Relaxed structures from a DFT study of an adatom of Li on free-standing monolayer 2H-MoTe2

They can include metastable forms and reference structures, such as a clean host or a free molecule. Learned potentials proposed many of the starting structures, and made any amorphous part.

A slab (LiMo36Te72, net moment 1 μB), relaxed in HSE06:
109
Lattice="21.0747 0 0 -10.5374 18.2512 0 0 0 20" pbc="T T F"
Te 3.524 2.021 7.347
Te 7.031 2.028 7.331
Te 10.532 2.028 7.33
Te 14.039 2.021 7.347
Te -1.756 5.108 7.305
Te 1.761 5.071 7.342
Te 5.27 5.07 7.337
Te 8.781 5.074 7.333
Te 12.293 5.07 7.338
Te 15.801 5.071 7.34
Te -3.517 8.115 7.336
Te 0.005 8.116 7.335
Te 3.517 8.115 7.332
Te 7.027 8.116 7.33
Te 10.535 8.116 7.33
Te 14.045 8.115 7.332
Te -5.267 11.151 7.326
Te -1.756 11.151 7.329
Te 1.754 11.151 7.327
Te 5.269 11.155 7.328
Te 8.781 11.166 7.344
Te 12.293 11.155 7.328
Te -7.018 14.187 7.343
Te -3.508 14.188 7.326
Te -0.005 14.188 7.326
Te 3.505 14.187 7.342
Te 7.023 14.208 7.337
Te 10.538 14.208 7.336
Te -8.714 17.21 7.281
Te -5.245 17.232 7.33
Te -1.756 17.231 7.329
Te 1.733 17.231 7.331
Te 5.2 17.208 7.28
Te 0.009 2.036 7.37
Te 17.556 2.034 7.372
Te 8.781 17.282 7.41
Mo 7.038 -0.001 9.12
Mo 10.524 0 9.12
Mo 5.284 3.039 9.124
Mo 8.782 3.044 9.119
Mo 12.279 3.037 9.124
Mo -1.752 3.149 9.125
Mo 1.792 3.059 9.136
Mo 15.771 3.061 9.136
Mo -3.507 6.088 9.125
Mo -0.006 6.091 9.125
Mo 3.516 6.094 9.124
Mo 7.026 6.09 9.12
Mo 10.536 6.09 9.12
Mo 14.048 6.094 9.124
Mo -5.274 9.131 9.119
Mo -1.756 9.129 9.119
Mo 1.761 9.131 9.119
Mo 5.274 9.131 9.119
Mo 8.781 9.127 9.119
Mo 12.288 9.131 9.119
Mo -3.513 12.164 9.117
Mo 0 12.165 9.117
Mo 3.509 12.152 9.119
Mo 7.009 12.178 9.123
Mo 10.553 12.179 9.123
Mo 14.053 12.152 9.119
Mo -8.773 15.221 9.124
Mo -5.251 15.205 9.119
Mo -1.756 15.2 9.117
Mo 1.738 15.204 9.119
Mo 5.26 15.221 9.124
Mo 8.781 15.173 9.134
Mo -10.358 18.209 9.123
Mo -7 18.224 9.125
Mo 3.489 18.224 9.125
Mo 6.843 18.204 9.123
Te 8.781 17.278 10.821
Te 0.011 2.038 10.873
Te 3.54 2.017 10.909
Te 7.036 2.027 10.91
Te 10.527 2.026 10.911
Te 14.023 2.016 10.909
Te 17.554 2.036 10.87
Te -1.756 5.117 10.943
Te 1.766 5.088 10.913
Te 5.274 5.073 10.907
Te 8.781 5.074 10.905
Te 12.289 5.073 10.906
Te 15.797 5.088 10.915
Te -3.517 8.122 10.905
Te 0.005 8.122 10.906
Te 3.518 8.121 10.907
Te 7.027 8.116 10.907
Te 10.535 8.116 10.908
Te 14.044 8.121 10.907
Te -5.265 11.152 10.909
Te -1.756 11.153 10.905
Te 1.752 11.152 10.909
Te 5.266 11.152 10.911
Te 8.781 11.162 10.898
Te 12.296 11.152 10.911
Te -7.013 14.184 10.898
Te -3.506 14.187 10.908
Te -0.006 14.187 10.909
Te 3.5 14.183 10.898
Te 7.012 14.195 10.916
Te 10.549 14.196 10.917
Te -5.24 17.228 10.911
Te -1.756 17.228 10.908
Te 1.728 17.228 10.911
Te -8.708 17.206 10.966
Te 5.194 17.204 10.968
Li 19.317 0.98 12.72

A slab (LiMo36Te72, charge -1, net moment 2 μB), relaxed in r2SCAN+rVV10:
109
Lattice="21.2375 0 0 -10.6187 18.3922 0 0 0 20" pbc="T T F"
Te 3.521 2.049 7.435
Te 7.063 2.039 7.427
Te 10.614 2.037 7.414
Te 14.165 2.039 7.427
Te 17.706 2.049 7.432
Te -0.005 2.107 7.412
Te -1.781 5.122 7.435
Te 1.77 5.123 7.434
Te 5.302 5.104 7.42
Te 8.843 5.099 7.417
Te 12.384 5.099 7.417
Te 15.924 5.104 7.42
Te -3.544 8.177 7.411
Te -0.006 8.178 7.415
Te 3.532 8.177 7.412
Te 7.071 8.164 7.415
Te 10.613 8.162 7.41
Te 14.155 8.164 7.415
Te -5.308 11.227 7.411
Te -1.774 11.238 7.413
Te 1.761 11.238 7.413
Te 5.295 11.226 7.411
Te 8.837 11.223 7.428
Te 12.389 11.223 7.428
Te -7.073 14.278 7.405
Te -3.551 14.303 7.425
Te -0.007 14.303 7.411
Te 3.539 14.302 7.426
Te 7.059 14.275 7.402
Te 10.616 14.263 7.419
Te -5.333 17.367 7.428
Te -1.78 17.367 7.419
Te 1.77 17.367 7.419
Te 5.323 17.365 7.429
Te -8.894 17.35 7.514
Te 8.887 17.346 7.521
Mo 3.559 0.028 9.234
Mo 17.665 0.033 9.233
Mo -1.776 3.088 9.237
Mo 1.765 3.091 9.237
Mo 5.295 3.069 9.223
Mo 8.844 3.056 9.209
Mo 12.383 3.056 9.209
Mo 15.933 3.07 9.222
Mo -0.005 6.149 9.219
Mo 3.546 6.148 9.214
Mo 7.073 6.123 9.209
Mo 10.613 6.123 9.206
Mo 14.154 6.124 9.209
Mo 17.68 6.149 9.214
Mo -1.776 9.196 9.208
Mo 1.762 9.196 9.208
Mo 5.298 9.188 9.206
Mo 8.843 9.172 9.208
Mo 12.383 9.171 9.208
Mo 15.927 9.189 9.206
Mo -7.06 12.249 9.212
Mo 3.529 12.249 9.207
Mo 7.047 12.247 9.213
Mo 10.613 12.232 9.219
Mo -3.544 12.251 9.207
Mo -0.006 12.262 9.205
Mo 8.823 15.179 9.231
Mo 12.402 15.194 9.231
Mo -5.331 15.312 9.218
Mo -1.771 15.32 9.207
Mo 1.758 15.319 9.207
Mo 5.319 15.31 9.218
Mo -3.549 18.385 9.214
Mo -0.005 18.39 9.207
Mo 3.539 18.385 9.214
Mo 0.002 0.178 9.267
Te 8.831 17.312 10.947
Te 7.076 2.039 11.002
Te 10.614 2.036 11.001
Te 14.152 2.039 11.001
Te 3.54 2.057 11.028
Te 17.687 2.057 11.029
Te 5.309 5.115 11.009
Te 8.845 5.101 10.998
Te 12.382 5.101 10.998
Te 15.917 5.115 11.009
Te -1.792 5.151 11.009
Te 1.78 5.152 11.011
Te -3.547 8.186 11.006
Te -0.006 8.19 11.007
Te 3.534 8.185 11.005
Te 7.071 8.165 10.999
Te 10.613 8.16 11.003
Te 14.155 8.165 10.999
Te -5.303 11.223 11.005
Te -1.773 11.24 10.999
Te 1.759 11.24 11
Te 5.29 11.222 11.005
Te 8.831 11.213 10.997
Te 12.394 11.213 10.997
Te 10.616 14.241 11.035
Te -7.055 14.258 11.034
Te -3.542 14.297 10.996
Te -0.007 14.3 11.002
Te 3.529 14.297 10.995
Te 7.041 14.255 11.038
Te -8.838 17.315 10.956
Te -5.306 17.361 11.013
Te -1.773 17.364 10.999
Te 1.763 17.364 10.998
Te 5.297 17.36 11.013
Te -0.005 2.18 11.077
Li 10.609 18.377 12.598

A slab (LiMo36Te72, charge -1), relaxed in r2SCAN+rVV10:
109
Lattice="21.2375 0 0 -10.6187 18.3922 0 0 0 20" pbc="T T F"
Te 10.621 2.04 7.436
Te 0.002 2.138 7.39
Te 5.302 5.103 7.442
Te 8.848 5.099 7.442
Te 12.394 5.099 7.442
Te 15.94 5.103 7.442
Te -3.531 8.184 7.433
Te 0.002 8.187 7.434
Te 3.536 8.184 7.433
Te 7.076 8.164 7.442
Te 10.621 8.164 7.43
Te 14.166 8.165 7.442
Te -5.295 11.231 7.43
Te -1.763 11.246 7.436
Te 1.768 11.246 7.436
Te 5.299 11.231 7.43
Te 10.621 14.249 7.425
Te -7.062 14.276 7.414
Te 0.002 14.312 7.431
Te 7.066 14.275 7.413
Te -5.337 17.372 7.446
Te -1.774 17.374 7.44
Te 1.778 17.374 7.44
Te 5.342 17.372 7.446
Te 3.508 2.044 7.465
Te 7.058 2.038 7.457
Te 14.184 2.038 7.456
Te 17.734 2.044 7.465
Te -1.77 5.128 7.466
Te 1.774 5.128 7.466
Te 8.839 11.227 7.458
Te 12.403 11.227 7.457
Te -3.549 14.313 7.458
Te 3.553 14.313 7.458
Te -8.928 17.34 7.577
Te 8.932 17.339 7.577
Mo 10.621 0.005 9.232
Mo 5.286 3.072 9.249
Mo 8.851 3.054 9.234
Mo 12.391 3.054 9.234
Mo 15.955 3.072 9.249
Mo 7.074 6.119 9.233
Mo 10.621 6.129 9.23
Mo 14.168 6.119 9.233
Mo -3.55 6.16 9.238
Mo 0.002 6.168 9.246
Mo 3.555 6.16 9.238
Mo -5.295 9.197 9.23
Mo -1.762 9.204 9.232
Mo 1.767 9.204 9.232
Mo 5.299 9.196 9.23
Mo 8.854 9.169 9.231
Mo 12.388 9.17 9.231
Mo -3.535 12.25 9.231
Mo 3.539 12.25 9.231
Mo 10.621 12.238 9.243
Mo -7.033 12.259 9.236
Mo 0.002 12.275 9.229
Mo 7.037 12.259 9.236
Mo -5.342 15.326 9.243
Mo -1.757 15.333 9.232
Mo 1.762 15.333 9.232
Mo 5.347 15.326 9.242
Mo -3.548 18.378 9.239
Mo 3.552 18.378 9.239
Mo 3.564 0.014 9.26
Mo 17.678 0.014 9.26
Mo 0.002 0.286 9.3
Mo -1.73 3.089 9.267
Mo 1.735 3.088 9.267
Mo 8.832 15.135 9.256
Mo 12.409 15.137 9.257
Te -8.871 17.301 10.945
Te 8.875 17.3 10.944
Te 7.072 2.038 11.023
Te 10.621 2.039 11.029
Te 14.17 2.038 11.023
Te 5.309 5.116 11.036
Te 8.851 5.101 11.022
Te 12.391 5.101 11.021
Te 15.933 5.116 11.036
Te -1.782 5.161 11.032
Te 1.787 5.161 11.032
Te -3.534 8.194 11.032
Te 0.002 8.202 11.038
Te 3.539 8.194 11.032
Te 7.075 8.166 11.019
Te 10.621 8.163 11.031
Te 14.166 8.167 11.019
Te -5.29 11.226 11.033
Te -1.762 11.248 11.025
Te 1.766 11.248 11.024
Te 5.294 11.226 11.033
Te 8.833 11.216 11.014
Te 12.409 11.216 11.015
Te -3.539 14.307 11.012
Te 0.002 14.31 11.03
Te 3.544 14.307 11.011
Te -5.31 17.365 11.047
Te -1.766 17.371 11.028
Te 1.771 17.371 11.028
Te 5.315 17.365 11.046
Te 3.529 2.05 11.052
Te 17.713 2.05 11.052
Te 10.621 14.224 11.079
Te -7.044 14.255 11.075
Te 7.048 14.254 11.075
Te 0.003 2.222 11.165
Li 10.62 18.379 12.61

A slab (LiMo36Te72, charge -1), relaxed in HSE06:
109
Lattice="21.0747 0 0 -10.5374 18.2512 0 0 0 20" pbc="T T F"
Te 0 2.148 7.391
Te -7.012 14.164 7.44
Te 7.012 14.164 7.44
Te 3.467 2.033 7.495
Te 6.994 2.021 7.49
Te 10.538 2.023 7.462
Te 14.082 2.021 7.491
Te 17.609 2.032 7.495
Te -1.758 5.102 7.494
Te 1.758 5.103 7.495
Te 5.257 5.066 7.461
Te 8.777 5.055 7.468
Te 12.3 5.056 7.468
Te 15.818 5.066 7.461
Te -3.506 8.128 7.462
Te 0 8.138 7.455
Te 3.507 8.128 7.462
Te 7.017 8.096 7.467
Te 10.538 8.094 7.456
Te 14.059 8.096 7.467
Te -5.255 11.145 7.451
Te 5.255 11.145 7.451
Te 8.765 11.132 7.485
Te 12.31 11.132 7.485
Te -1.752 11.168 7.462
Te 1.753 11.168 7.462
Te 10.538 14.126 7.451
Te -3.529 14.208 7.489
Te 0 14.208 7.457
Te 3.529 14.208 7.489
Te -5.308 17.243 7.466
Te -1.765 17.243 7.467
Te 1.764 17.242 7.467
Te 5.308 17.243 7.467
Te -8.879 17.206 7.62
Te 8.879 17.205 7.619
Mo 10.538 6.074 9.25
Mo -5.259 9.132 9.249
Mo 5.26 9.132 9.249
Mo 8.781 9.09 9.25
Mo 12.295 9.09 9.25
Mo 0 12.186 9.249
Mo 3.535 0.015 9.28
Mo 10.537 0.004 9.253
Mo 17.54 0.013 9.28
Mo -0.001 0.348 9.317
Mo 8.783 3.029 9.254
Mo 12.293 3.029 9.254
Mo -1.707 3.08 9.286
Mo 1.708 3.08 9.285
Mo 5.234 3.063 9.268
Mo 15.842 3.063 9.268
Mo 0 6.143 9.264
Mo 3.535 6.116 9.257
Mo 7.013 6.065 9.252
Mo 14.063 6.066 9.252
Mo 17.54 6.117 9.257
Mo -1.747 9.143 9.251
Mo 1.747 9.143 9.251
Mo 10.538 12.132 9.261
Mo -6.974 12.158 9.255
Mo -3.514 12.155 9.251
Mo 3.514 12.156 9.251
Mo 6.974 12.158 9.255
Mo 8.771 15 9.275
Mo 12.304 15.001 9.276
Mo -5.311 15.22 9.263
Mo -1.746 15.218 9.252
Mo 1.746 15.218 9.252
Mo 5.31 15.22 9.263
Mo -3.53 18.227 9.259
Mo 3.53 18.226 9.259
Te -8.825 17.168 10.938
Te 8.827 17.167 10.937
Te 7.007 2.022 11.029
Te 10.538 2.023 11.044
Te 14.069 2.021 11.029
Te -1.771 5.136 11.041
Te 1.771 5.136 11.041
Te 8.779 5.059 11.034
Te 12.297 5.059 11.034
Te -3.509 8.137 11.041
Te 3.51 8.137 11.041
Te 7.017 8.099 11.031
Te 10.538 8.094 11.042
Te 14.059 8.099 11.031
Te 8.76 11.122 11.025
Te 12.316 11.122 11.025
Te -1.751 11.169 11.037
Te 1.752 11.169 11.037
Te -3.52 14.202 11.021
Te 0 14.204 11.044
Te 3.52 14.202 11.021
Te -1.758 17.239 11.041
Te 1.757 17.239 11.041
Te 3.488 2.04 11.061
Te 17.588 2.039 11.062
Te 5.265 5.079 11.055
Te 15.811 5.079 11.056
Te 0 8.152 11.055
Te -5.25 11.14 11.05
Te 5.251 11.14 11.05
Te -6.994 14.143 11.088
Te 6.995 14.143 11.088
Te 10.538 14.1 11.091
Te -5.282 17.236 11.066
Te 5.282 17.236 11.066
Te 0 2.232 11.202
Li -10.536 18.246 12.609

A slab (LiMo36Te72, charge -2, net moment 1 μB), relaxed in r2SCAN+rVV10:
109
Lattice="21.2375 0 0 -10.6187 18.3922 0 0 0 20" pbc="T T F"
Te 7.116 2.011 7.428
Te -0.075 2.078 7.355
Te 3.533 8.21 7.427
Te -7.031 14.276 7.424
Te 7.034 14.276 7.424
Te 10.632 2.032 7.465
Te 14.167 2.032 7.477
Te 17.693 2.045 7.488
Te 3.505 2.102 7.549
Te -1.779 5.099 7.497
Te 1.78 5.095 7.529
Te 5.298 5.098 7.49
Te 8.846 5.092 7.472
Te 12.386 5.102 7.466
Te 15.922 5.103 7.468
Te -3.531 8.168 7.465
Te 0.005 8.168 7.465
Te 7.067 8.169 7.468
Te 10.61 8.172 7.468
Te 14.157 8.169 7.467
Te -5.296 11.225 7.465
Te -1.763 11.233 7.462
Te 1.764 11.24 7.465
Te 5.298 11.236 7.462
Te 8.84 11.245 7.477
Te 12.395 11.243 7.476
Te -3.533 14.302 7.474
Te 0.004 14.299 7.455
Te 3.535 14.306 7.474
Te 10.62 14.313 7.504
Te -5.328 17.379 7.484
Te -1.765 17.36 7.471
Te 1.775 17.362 7.461
Te 5.316 17.363 7.474
Te -8.913 17.368 7.576
Te 8.883 17.363 7.581
Mo 3.558 0.014 9.282
Mo 7.099 0.003 9.263
Mo 17.645 0.024 9.285
Mo -0.026 0.268 9.323
Mo 1.543 2.999 9.292
Mo 5.443 3.028 9.271
Mo 8.858 3.03 9.259
Mo 19.477 3.038 9.294
Mo 12.394 3.058 9.26
Mo 15.921 3.073 9.275
Mo 7.088 6.13 9.258
Mo 10.619 6.124 9.256
Mo 14.154 6.124 9.26
Mo 17.673 6.137 9.265
Mo -0.02 6.154 9.272
Mo 3.562 6.247 9.262
Mo -5.301 9.185 9.257
Mo -1.761 9.196 9.259
Mo 1.779 9.201 9.258
Mo 5.283 9.202 9.256
Mo 8.837 9.193 9.257
Mo 12.389 9.189 9.257
Mo -3.527 12.248 9.257
Mo 10.62 12.243 9.267
Mo -7.046 12.261 9.262
Mo -0.001 12.266 9.256
Mo 3.532 12.257 9.257
Mo 7.045 12.269 9.261
Mo -8.732 15.2 9.278
Mo 8.735 15.199 9.278
Mo -5.312 15.303 9.267
Mo -1.75 15.313 9.257
Mo 1.758 15.323 9.258
Mo 5.316 15.311 9.267
Mo 0.015 18.382 9.257
Mo 3.535 18.372 9.265
Te 3.527 2.106 11.018
Te 1.793 5.126 11.021
Te 5.304 5.108 11.035
Te 8.847 5.094 11.043
Te 7.066 8.17 11.044
Te 10.61 8.171 11.045
Te 14.157 8.171 11.047
Te 1.763 11.242 11.048
Te 8.835 11.236 11.046
Te 12.4 11.233 11.047
Te -3.524 14.298 11.046
Te 3.527 14.3 11.046
Te 10.62 14.293 11.044
Te -8.853 17.328 10.994
Te 8.824 17.322 10.987
Te -1.759 17.357 11.047
Te 7.128 2.011 11.1
Te 10.631 2.031 11.052
Te 14.152 2.032 11.054
Te 17.67 2.05 11.082
Te -1.791 5.134 11.056
Te 12.383 5.104 11.05
Te 15.915 5.115 11.064
Te -3.534 8.178 11.054
Te 0.006 8.182 11.06
Te 3.536 8.218 11.089
Te -5.292 11.222 11.051
Te -1.762 11.235 11.052
Te 5.294 11.231 11.052
Te -7.014 14.257 11.113
Te 0.004 14.297 11.058
Te 7.018 14.256 11.113
Te -5.302 17.373 11.056
Te 1.767 17.359 11.058
Te 5.289 17.356 11.069
Te -0.073 2.162 11.256
Li 10.601 18.315 12.645

A slab (LiMo36Te72, charge -2, net moment 1 μB), relaxed in r2SCAN+rVV10:
109
Lattice="21.2375 0 0 -10.6187 18.3922 0 0 0 20" pbc="T T F"
Te 0.006 2.108 7.442
Te -7.06 14.271 7.436
Te 7.044 14.256 7.419
Te 3.525 2.05 7.485
Te 7.069 2.036 7.47
Te 10.622 2.033 7.464
Te 14.175 2.031 7.468
Te 17.722 2.043 7.486
Te -1.775 5.121 7.484
Te 1.775 5.121 7.483
Te 5.308 5.101 7.47
Te 8.851 5.096 7.466
Te 12.392 5.094 7.465
Te 15.932 5.098 7.47
Te -3.541 8.176 7.452
Te -0.004 8.176 7.462
Te 3.535 8.173 7.452
Te 7.076 8.162 7.462
Te 10.619 8.161 7.455
Te 14.159 8.162 7.461
Te -5.304 11.226 7.46
Te -1.77 11.235 7.461
Te 1.76 11.231 7.46
Te 5.292 11.218 7.459
Te 8.835 11.224 7.477
Te 12.39 11.226 7.475
Te -3.545 14.301 7.473
Te -0.003 14.298 7.453
Te 3.535 14.294 7.473
Te 10.612 14.27 7.475
Te -5.325 17.363 7.479
Te -1.774 17.364 7.467
Te 1.775 17.362 7.464
Te 5.33 17.35 7.486
Te -8.888 17.347 7.574
Te 8.906 17.335 7.579
Mo 3.571 0.03 9.28
Mo 17.679 0.022 9.278
Mo 0.011 0.21 9.32
Mo 8.847 3.05 9.255
Mo 12.398 3.047 9.254
Mo -1.74 3.084 9.284
Mo 1.757 3.086 9.284
Mo 5.308 3.063 9.269
Mo 15.932 3.06 9.268
Mo 7.08 6.123 9.254
Mo 10.621 6.127 9.251
Mo 14.16 6.123 9.253
Mo -3.552 6.157 9.258
Mo 0 6.151 9.265
Mo 3.55 6.154 9.258
Mo -5.303 9.183 9.25
Mo -1.778 9.192 9.252
Mo 1.77 9.188 9.252
Mo 5.296 9.179 9.251
Mo 8.85 9.168 9.252
Mo 12.385 9.171 9.252
Mo -3.536 12.25 9.252
Mo 3.526 12.242 9.252
Mo 10.613 12.233 9.263
Mo -7.056 12.256 9.257
Mo -0.004 12.263 9.25
Mo 7.038 12.253 9.257
Mo 8.766 15.152 9.275
Mo 12.435 15.173 9.276
Mo -5.332 15.3 9.263
Mo -1.761 15.313 9.253
Mo 1.753 15.315 9.253
Mo 5.332 15.271 9.263
Mo -3.54 18.39 9.26
Mo 0.002 18.385 9.253
Mo 3.537 18.387 9.259
Te 10.622 2.032 11.043
Te 5.315 5.113 11.049
Te 8.853 5.098 11.04
Te 12.39 5.096 11.04
Te 15.925 5.11 11.048
Te 7.076 8.164 11.041
Te 10.619 8.16 11.047
Te 14.159 8.164 11.041
Te -5.3 11.221 11.044
Te -1.768 11.236 11.042
Te 1.759 11.232 11.043
Te 5.287 11.214 11.046
Te 8.83 11.214 11.036
Te 12.395 11.216 11.038
Te -3.536 14.295 11.038
Te -0.003 14.296 11.05
Te 3.526 14.288 11.038
Te -8.826 17.306 10.991
Te 5.304 17.344 11.046
Te 8.844 17.295 10.983
Te -1.767 17.361 11.042
Te 1.769 17.359 11.044
Te 7.083 2.036 11.051
Te 14.162 2.031 11.052
Te 3.544 2.058 11.07
Te 17.703 2.05 11.067
Te 0.005 2.194 11.146
Te -1.786 5.152 11.051
Te 1.786 5.153 11.053
Te -3.544 8.185 11.053
Te -0.004 8.189 11.05
Te 3.537 8.182 11.054
Te -7.043 14.249 11.093
Te 7.027 14.236 11.11
Te 10.611 14.247 11.067
Te -5.297 17.356 11.055
Li 10.618 18.374 12.581

A slab (LiMo36Te72, charge +1), relaxed in HSE06:
109
Lattice="21.0747 0 0 -10.5374 18.2512 0 0 0 20" pbc="T T F"
Te 7.024 2.032 7.344
Te 10.536 2.031 7.335
Te 14.048 2.032 7.341
Te -1.762 5.067 7.348
Te 1.76 5.067 7.35
Te 5.27 5.07 7.342
Te 8.781 5.072 7.333
Te 12.291 5.072 7.335
Te 15.802 5.07 7.342
Te -3.516 8.112 7.336
Te -0.001 8.106 7.341
Te 3.513 8.112 7.335
Te 7.026 8.112 7.336
Te 10.536 8.111 7.334
Te 14.047 8.112 7.334
Te -5.271 11.153 7.335
Te -1.759 11.154 7.335
Te 1.756 11.154 7.336
Te 5.269 11.153 7.336
Te 8.782 11.153 7.341
Te 12.29 11.153 7.343
Te -7.032 14.195 7.348
Te -3.519 14.2 7.342
Te -0.001 14.198 7.336
Te 3.517 14.2 7.341
Te 7.03 14.195 7.35
Te -5.271 17.245 7.349
Te -1.757 17.241 7.335
Te 1.755 17.241 7.337
Te 5.269 17.245 7.349
Te -0.001 2.028 7.379
Te 3.516 2.032 7.35
Te 17.556 2.032 7.351
Te 10.536 14.191 7.351
Te -8.783 17.239 7.38
Te 8.781 17.239 7.378
Mo 7.03 0.002 9.131
Mo 10.535 0.003 9.124
Mo 14.043 0.004 9.131
Mo 5.27 3.045 9.138
Mo 8.783 3.047 9.126
Mo 12.29 3.046 9.126
Mo 15.801 3.045 9.137
Mo -0.002 6.077 9.135
Mo 3.517 6.09 9.131
Mo 7.028 6.085 9.126
Mo 10.535 6.085 9.123
Mo 14.045 6.086 9.125
Mo 17.557 6.088 9.13
Mo -1.759 9.126 9.124
Mo 1.758 9.124 9.125
Mo 5.268 9.126 9.124
Mo 8.782 9.124 9.126
Mo 12.291 9.122 9.125
Mo 15.802 9.126 9.124
Mo -7.024 12.164 9.13
Mo -3.516 12.166 9.124
Mo -0.002 12.169 9.122
Mo 3.515 12.168 9.125
Mo 7.023 12.161 9.131
Mo 10.535 12.165 9.137
Mo -5.278 15.215 9.135
Mo -1.757 15.215 9.125
Mo 1.756 15.213 9.125
Mo 5.273 15.214 9.135
Mo 8.787 15.191 9.15
Mo -0.002 0.001 9.167
Mo 3.527 0.018 9.15
Mo 17.547 0.016 9.15
Mo 1.777 3.047 9.15
Mo 19.296 3.049 9.15
Mo 12.287 15.188 9.15
Te 3.533 2.042 10.94
Te 7.036 2.032 10.918
Te 10.536 2.031 10.914
Te 14.036 2.033 10.919
Te 17.539 2.042 10.938
Te -0.001 2.073 10.919
Te -1.769 5.091 10.926
Te 1.767 5.091 10.925
Te 5.277 5.081 10.919
Te 8.784 5.073 10.915
Te 12.289 5.073 10.913
Te 15.796 5.08 10.918
Te -3.517 8.12 10.915
Te -0.001 8.117 10.913
Te 3.515 8.12 10.917
Te 7.025 8.112 10.913
Te 10.536 8.109 10.914
Te 14.047 8.112 10.914
Te -5.266 11.149 10.916
Te 5.264 11.149 10.916
Te 8.777 11.142 10.919
Te 12.296 11.142 10.917
Te -1.757 11.155 10.912
Te 1.754 11.155 10.91
Te -7.014 14.176 10.926
Te -3.51 14.195 10.912
Te -0.001 14.196 10.911
Te 3.508 14.195 10.914
Te 7.013 14.177 10.925
Te 10.536 14.172 10.939
Te -8.745 17.217 10.918
Te -5.247 17.239 10.926
Te -1.75 17.238 10.917
Te 1.748 17.238 10.915
Te 5.245 17.239 10.925
Te 8.742 17.217 10.919
Li -0.001 0 12.667

A slab (LiMo36Te72, charge +1), relaxed in HSE06:
109
Lattice="21.0747 0 0 -10.5374 18.2512 0 0 0 20" pbc="T T F"
Te 3.519 2.031 7.348
Te 7.027 2.03 7.343
Te 10.538 2.029 7.336
Te 14.049 2.03 7.342
Te 17.557 2.031 7.348
Te -1.761 5.067 7.348
Te 1.762 5.067 7.348
Te 5.273 5.069 7.342
Te 8.783 5.07 7.335
Te 12.292 5.07 7.335
Te 15.803 5.069 7.342
Te -3.514 8.112 7.337
Te 0 8.106 7.343
Te 3.515 8.111 7.337
Te 7.027 8.11 7.337
Te 10.538 8.109 7.335
Te 14.048 8.111 7.336
Te -5.27 11.152 7.337
Te -1.757 11.153 7.338
Te 1.758 11.153 7.339
Te 5.27 11.152 7.337
Te 8.783 11.15 7.343
Te 12.292 11.151 7.343
Te -7.031 14.193 7.348
Te -3.518 14.198 7.344
Te 0 14.196 7.339
Te 3.518 14.198 7.344
Te 7.03 14.193 7.349
Te 10.537 14.189 7.349
Te -5.269 17.243 7.348
Te -1.755 17.238 7.337
Te 1.755 17.238 7.337
Te 5.269 17.243 7.348
Te 0 2.028 7.375
Te -8.782 17.237 7.376
Te 8.781 17.238 7.375
Mo 3.527 0.017 9.148
Mo 7.031 0.001 9.131
Mo 10.537 0.001 9.126
Mo 14.044 0.001 9.131
Mo 17.548 0.016 9.147
Mo 1.779 3.047 9.147
Mo 5.272 3.043 9.137
Mo 8.784 3.044 9.127
Mo 12.291 3.045 9.126
Mo 15.803 3.043 9.136
Mo 19.297 3.047 9.147
Mo -3.517 6.088 9.13
Mo 0 6.075 9.134
Mo 3.518 6.088 9.131
Mo 7.03 6.084 9.127
Mo 10.538 6.083 9.125
Mo 14.046 6.084 9.126
Mo -5.27 9.125 9.125
Mo -1.759 9.124 9.127
Mo 1.759 9.124 9.127
Mo 5.271 9.124 9.126
Mo 8.784 9.121 9.127
Mo 12.292 9.121 9.127
Mo -7.023 12.161 9.131
Mo -3.515 12.166 9.127
Mo 0 12.167 9.126
Mo 3.516 12.165 9.127
Mo 7.024 12.161 9.131
Mo 10.537 12.164 9.137
Mo -5.276 15.213 9.135
Mo -1.756 15.212 9.127
Mo 1.757 15.212 9.127
Mo 5.276 15.213 9.135
Mo 8.788 15.189 9.148
Mo 12.287 15.188 9.148
Mo -0.001 0 9.162
Te 3.534 2.04 10.937
Te 7.037 2.031 10.919
Te 10.538 2.029 10.915
Te 14.038 2.031 10.918
Te 17.541 2.04 10.937
Te 0 2.071 10.915
Te -1.768 5.088 10.924
Te 1.768 5.088 10.924
Te 5.278 5.078 10.919
Te 8.785 5.071 10.915
Te 12.291 5.071 10.915
Te 15.798 5.078 10.918
Te -3.516 8.117 10.917
Te 0 8.114 10.914
Te 3.516 8.117 10.917
Te 7.027 8.11 10.915
Te 10.538 8.107 10.915
Te 14.049 8.11 10.914
Te -5.265 11.147 10.917
Te 5.266 11.147 10.917
Te 8.778 11.141 10.919
Te 12.297 11.141 10.919
Te -1.756 11.153 10.914
Te 1.756 11.153 10.914
Te -7.015 14.176 10.925
Te -3.511 14.194 10.915
Te 0 14.194 10.914
Te 3.511 14.194 10.915
Te 7.015 14.176 10.925
Te 10.537 14.171 10.938
Te -8.745 17.217 10.915
Te -5.247 17.238 10.925
Te -1.749 17.236 10.917
Te 1.75 17.237 10.917
Te 5.247 17.238 10.925
Te 8.744 17.216 10.916
Li 0.002 0.001 12.665
